Relaxed structures: In0.5Ga0.5P/In0.375Al0.5Ga0.125As0.9375P0.0625 on GaAs(001)

Each layer is strained to the substrate's lattice, and an alloy is one quasirandom cell.

Bulk In0.375Al0.5Ga0.125As0.9375P0.0625, strained in its (001) plane (8 Al, 15 As, 2 Ga, 6 In and 1 P atoms), relaxed in r2SCAN+rVV10:
32
Lattice="7.9917 0 0 0 7.9917 0 0 0 11.9206" pbc="T T T"
Al 0.036 3.986 0.645
In 0.043 0.011 0.651
Ga 3.965 4.029 0.691
In 3.96 7.958 0.696
As 6.008 3.992 2.037
As 6.009 0.009 2.228
As 1.985 4.101 2.153
As 1.987 7.893 2.346
In 1.999 2.045 3.773
In 5.991 2.05 3.775
In 6.001 5.947 3.767
Al 1.994 5.953 3.766
As 0.11 5.976 5.304
As 3.891 5.971 5.304
As -0.001 2.006 5.419
As 3.994 2.007 5.419
Al 0.03 4.023 6.757
Al 3.962 4.017 6.771
Al 0.029 7.956 6.756
Ga 3.96 7.961 6.771
As 5.998 4.099 8.1
As 5.998 7.895 8.146
As 1.99 3.988 8.211
As 1.984 0.008 8.256
Al 1.997 5.966 9.636
Al 5.994 5.967 9.635
Al 1.958 2.031 9.678
In 6.031 2.029 9.67
As 0.001 5.899 11.039
As 3.994 5.902 11.04
P 0.112 2.096 11.143
As 3.89 2.089 11.148

A superlattice of the two layers (10 Al, 23 As, 15 Ga, 23 In and 25 P atoms), relaxed in r2SCAN:
96
Lattice="7.9917 0 0 0 7.9917 0 0 0 34.8798" pbc="T T T"
Ga 3.997 4.032 0.711
Ga 7.986 4.036 0.728
Ga 3.999 7.938 0.687
In 7.979 7.948 0.712
P 2.001 4.005 1.989
P 5.984 4.101 2.036
P 5.872 7.873 2.128
P 2.113 7.984 2.076
In 2.046 2.031 3.544
In 5.953 2.023 3.503
Ga 5.948 5.952 3.508
In 2.034 5.962 3.56
P 7.866 5.99 4.87
P 7.985 1.988 4.981
P 4.116 5.884 4.997
P 4.012 2.107 5.111
In 7.951 4.026 6.447
Ga 4.042 4.033 6.458
In 7.942 7.949 6.45
In 4.037 7.957 6.453
P 2.107 4.102 7.806
P 5.888 3.998 7.927
P 1.995 7.879 7.915
P 5.989 0.005 8.036
In 2.035 2.025 9.264
Ga 5.953 2.03 9.283
Ga 2.038 5.958 9.256
Ga 5.961 5.968 9.267
P 0 5.893 10.505
P 7.883 2.101 10.613
P 4.004 5.998 10.626
P 4.104 1.985 10.737
Ga 7.948 4.034 11.94
Ga 4.033 4.027 11.963
Ga 4.043 7.951 12.016
In 7.955 7.957 11.974
P 1.99 4.001 13.167
P 2.094 0.002 13.329
P 5.996 4.101 13.313
P 5.908 7.884 13.472
In 2.019 2.064 14.765
In 5.978 2.053 14.814
In 2.013 5.936 14.767
Ga 5.978 5.932 14.805
P 4.083 5.875 16.217
P 7.903 5.889 16.183
P 0.026 2.1 16.299
P 3.975 2.117 16.336
Al 0.001 4.029 17.643
In 0.005 7.957 17.645
Ga 4.001 4.035 17.69
In 3.993 7.958 17.652
As 6.01 4.008 19.062
As 1.988 4.121 19.102
As 5.996 0.004 19.237
As 1.998 7.888 19.278
In 1.995 2.05 20.697
Al 2.002 5.962 20.716
In 5.993 2.053 20.759
In 5.992 5.954 20.773
As 0.125 5.98 22.258
As 3.875 5.974 22.274
As 0.017 2.006 22.367
As 3.976 2.01 22.365
Al 0.036 4.024 23.698
Al 3.956 4.014 23.719
Al 0.034 7.959 23.694
Ga 3.952 7.969 23.716
As 6 4.099 25.031
As 6.001 7.896 25.069
As 1.98 0.01 25.188
As 1.987 3.988 25.151
Al 1.954 2.026 26.598
In 6.035 2.024 26.59
Al 1.992 5.972 26.554
Al 5.996 5.972 26.554
As 3.991 5.916 27.941
As 3.886 2.073 28.049
As 0.003 5.905 27.955
P 0.115 2.088 28.057
In 0.053 0.01 29.492
Al 0.043 3.982 29.46
Ga 3.958 4.027 29.476
In 3.952 7.957 29.536
As 5.994 3.991 30.801
As 6.01 0.016 31.049
As 2.003 4.097 30.952
As 1.987 7.898 31.203
In 5.988 5.922 32.535
In 2.022 2.072 32.605
In 5.967 2.082 32.556
Al 2.013 5.925 32.579
As 0.089 5.874 34.043
As 3.917 5.964 34.102
As 4.021 2.008 34.249
As 7.965 2.109 34.171
